Relaxed surfaces of Fe6Ga2Al (C2/m)

Miller indices refer to the conventional cell with roughly a = 4.5 Å, b = 13.1 Å, c = 4.3 Å, beta = 117.7°. A slab's termination, or an adsorbate's site, needn't be the most stable one. Unless it was free, the lattice is the bulk crystal's, which may come from another functional.

A (010) slab with O added as an adsorbate (6 Al, 36 Fe, 12 Ga and 1 O atoms, net moment 91.6 μB), relaxed in r2SCAN with the first 27 atoms held:
55
Lattice="-6.4065 3.9776 0 -6.5439 -3.9776 0 0 0 25.1198" pbc="T T F"
Ga -7.589 -1.989 5.677
Ga -3.272 -1.989 5.677
Ga -5.362 1.989 5.677
Fe -9.726 -0.637 5.916
Fe -5.409 -0.637 5.916
Fe -1.092 -0.637 5.916
Fe -11.858 0.637 5.916
Fe -7.541 0.637 5.916
Fe -3.225 0.637 5.916
Fe -11.886 -0.604 8.005
Fe -7.569 -0.604 8.005
Fe -3.252 -0.604 8.005
Fe -9.698 0.604 8.005
Fe -5.382 0.604 8.005
Fe -1.065 0.604 8.005
Al -5.43 -1.989 8.067
Al -7.52 1.989 8.067
Al -3.203 1.989 8.067
Ga -7.589 -1.989 10.112
Ga -3.272 -1.989 10.112
Ga -5.362 1.989 10.112
Fe -9.737 -0.624 10.244
Fe -5.42 -0.624 10.244
Fe -1.103 -0.624 10.244
Fe -11.847 0.624 10.244
Fe -7.53 0.624 10.244
Fe -3.214 0.624 10.244
Fe -8.691 -2.619 12.397
Fe -4.373 -2.615 12.365
Fe -6.483 -1.379 12.369
Fe -6.465 1.373 12.37
Fe -8.573 2.616 12.398
Fe -4.258 2.611 12.366
Ga -8.627 -0.003 12.513
Ga -4.321 -0.001 12.494
Ga -6.405 3.976 12.517
Al -10.791 0 14.521
Al -6.479 -0.002 14.51
Fe -6.535 -2.601 14.646
Fe -8.659 -1.388 14.637
Fe -4.331 -1.396 14.583
Al -2.168 -0.002 14.607
Fe -8.618 1.385 14.634
Fe -4.293 1.395 14.585
Fe -6.436 2.597 14.646
Fe -4.303 -2.612 16.669
Fe -10.745 -1.367 16.668
Fe -6.479 -1.305 16.677
Fe -6.442 1.306 16.679
Fe -8.629 -2.618 16.82
Ga -4.358 -0.003 16.798
Fe -8.555 2.612 16.82
Ga -12.732 0.007 17.024
Ga -8.618 -0.002 16.984
O -1.469 -0.023 17.951

A (010) slab with OH added as an adsorbate (6 Al, 36 Fe, 12 Ga, 1 H and 1 O atoms, net moment 91.6 μB), relaxed in r2SCAN with the first 27 atoms held:
56
Lattice="-6.4065 3.9776 0 -6.5439 -3.9776 0 0 0 25.1198" pbc="T T F"
Ga -7.589 -1.989 5.677
Ga -3.272 -1.989 5.677
Ga -5.362 1.989 5.677
Fe -9.726 -0.637 5.916
Fe -5.409 -0.637 5.916
Fe -1.092 -0.637 5.916
Fe -11.858 0.637 5.916
Fe -7.541 0.637 5.916
Fe -3.225 0.637 5.916
Fe -11.886 -0.604 8.005
Fe -7.569 -0.604 8.005
Fe -3.252 -0.604 8.005
Fe -9.698 0.604 8.005
Fe -5.382 0.604 8.005
Fe -1.065 0.604 8.005
Al -5.43 -1.989 8.067
Al -7.52 1.989 8.067
Al -3.203 1.989 8.067
Ga -7.589 -1.989 10.112
Ga -3.272 -1.989 10.112
Ga -5.362 1.989 10.112
Fe -9.737 -0.624 10.244
Fe -5.42 -0.624 10.244
Fe -1.103 -0.624 10.244
Fe -11.847 0.624 10.244
Fe -7.53 0.624 10.244
Fe -3.214 0.624 10.244
Fe -8.699 -2.608 12.365
Fe -4.377 -2.612 12.395
Fe -6.487 -1.361 12.399
Fe -6.46 1.353 12.374
Fe -8.571 2.61 12.367
Fe -4.265 2.626 12.37
Ga -6.548 -3.963 12.511
Ga -8.636 0.002 12.491
Ga -4.316 -0.013 12.511
Al -2.151 0.002 14.527
Fe -8.646 -1.377 14.589
Al -10.79 0.027 14.593
Al -6.461 -0.026 14.605
Fe -8.602 1.381 14.591
Fe -4.289 1.418 14.566
Fe -6.419 2.565 14.571
Fe -6.522 -2.582 14.655
Fe -4.323 -1.399 14.659
Fe -8.634 -2.607 16.659
Fe -6.454 1.357 16.681
Fe -8.613 2.61 16.665
Fe -4.255 2.63 16.666
Ga -4.251 0.113 16.816
Ga -6.453 3.874 16.822
Fe -4.389 -2.642 16.895
Fe -6.471 -1.321 16.921
Ga -8.631 0.001 16.884
O -5.389 -1.939 18.456
H -5.782 -2.574 19.065

A (010) slab with OH added as an adsorbate (6 Al, 36 Fe, 12 Ga, 1 H and 1 O atoms, net moment 91.4 μB), relaxed in r2SCAN with the first 27 atoms held:
56
Lattice="-6.4065 3.9776 0 -6.5439 -3.9776 0 0 0 25.1198" pbc="T T F"
Ga -7.589 -1.989 5.677
Ga -3.272 -1.989 5.677
Ga -5.362 1.989 5.677
Fe -9.726 -0.637 5.916
Fe -5.409 -0.637 5.916
Fe -1.092 -0.637 5.916
Fe -11.858 0.637 5.916
Fe -7.541 0.637 5.916
Fe -3.225 0.637 5.916
Fe -11.886 -0.604 8.005
Fe -7.569 -0.604 8.005
Fe -3.252 -0.604 8.005
Fe -9.698 0.604 8.005
Fe -5.382 0.604 8.005
Fe -1.065 0.604 8.005
Al -5.43 -1.989 8.067
Al -7.52 1.989 8.067
Al -3.203 1.989 8.067
Ga -7.589 -1.989 10.112
Ga -3.272 -1.989 10.112
Ga -5.362 1.989 10.112
Fe -9.737 -0.624 10.244
Fe -5.42 -0.624 10.244
Fe -1.103 -0.624 10.244
Fe -11.847 0.624 10.244
Fe -7.53 0.624 10.244
Fe -3.214 0.624 10.244
Fe -8.684 -2.627 12.421
Fe -4.365 -2.618 12.359
Fe -6.481 -1.375 12.363
Fe -6.462 1.356 12.365
Fe -8.565 2.61 12.421
Fe -4.245 2.603 12.359
Ga -8.626 -0.008 12.546
Ga -4.312 -0.009 12.48
Ga -6.396 3.968 12.49
Al -10.787 -0.009 14.51
Al -6.453 -0.01 14.523
Fe -6.517 -2.585 14.574
Fe -4.307 -1.406 14.56
Fe -4.27 1.385 14.559
Fe -6.417 2.568 14.575
Fe -8.639 -1.401 14.697
Al -2.14 -0.009 14.668
Fe -8.594 1.385 14.695
Fe -10.704 -1.393 16.649
Fe -6.493 -1.39 16.665
Ga -12.747 -0.007 16.736
Ga -4.422 -0.013 16.711
Fe -10.671 1.364 16.651
Fe -6.458 1.376 16.668
Fe -8.62 -2.664 16.934
Fe -8.555 2.644 16.933
Ga -8.581 -0.009 17.015
O -2.08 -0.011 18.405
H -2.841 0.016 18.996

A (010) slab (6 Al, 36 Fe and 12 Ga atoms, net moment 90.8 μB), relaxed in r2SCAN with the first 27 atoms held:
54
Lattice="-6.4065 3.9776 0 -6.5439 -3.9776 0 0 0 25.1198" pbc="T T F"
Ga -7.589 -1.989 5.677
Ga -3.272 -1.989 5.677
Ga -5.362 1.989 5.677
Fe -9.726 -0.637 5.916
Fe -5.409 -0.637 5.916
Fe -1.092 -0.637 5.916
Fe -11.858 0.637 5.916
Fe -7.541 0.637 5.916
Fe -3.225 0.637 5.916
Fe -11.886 -0.604 8.005
Fe -7.569 -0.604 8.005
Fe -3.252 -0.604 8.005
Fe -9.698 0.604 8.005
Fe -5.382 0.604 8.005
Fe -1.065 0.604 8.005
Al -5.43 -1.989 8.067
Al -7.52 1.989 8.067
Al -3.203 1.989 8.067
Ga -7.589 -1.989 10.112
Ga -3.272 -1.989 10.112
Ga -5.362 1.989 10.112
Fe -9.737 -0.624 10.244
Fe -5.42 -0.624 10.244
Fe -1.103 -0.624 10.244
Fe -11.847 0.624 10.244
Fe -7.53 0.624 10.244
Fe -3.214 0.624 10.244
Fe -8.696 -2.609 12.378
Fe -4.379 -2.609 12.379
Fe -6.489 -1.361 12.378
Fe -6.469 1.368 12.379
Fe -8.578 2.617 12.377
Fe -4.262 2.617 12.378
Ga -6.548 -3.973 12.507
Ga -8.637 0.004 12.505
Ga -4.32 0.004 12.507
Fe -6.529 -2.586 14.618
Fe -8.659 -1.384 14.617
Fe -4.343 -1.383 14.619
Al -10.795 0.004 14.557
Al -6.482 0.004 14.557
Al -2.163 0.004 14.556
Fe -8.62 1.391 14.616
Fe -4.304 1.392 14.616
Fe -6.432 2.594 14.618
Fe -8.686 -2.621 16.71
Fe -4.372 -2.625 16.71
Fe -6.501 -1.345 16.708
Fe -6.458 1.354 16.709
Fe -8.592 2.629 16.708
Fe -4.276 2.632 16.707
Ga -8.64 0.005 16.951
Ga -4.321 0.005 16.957
Ga -0.008 0.004 16.957
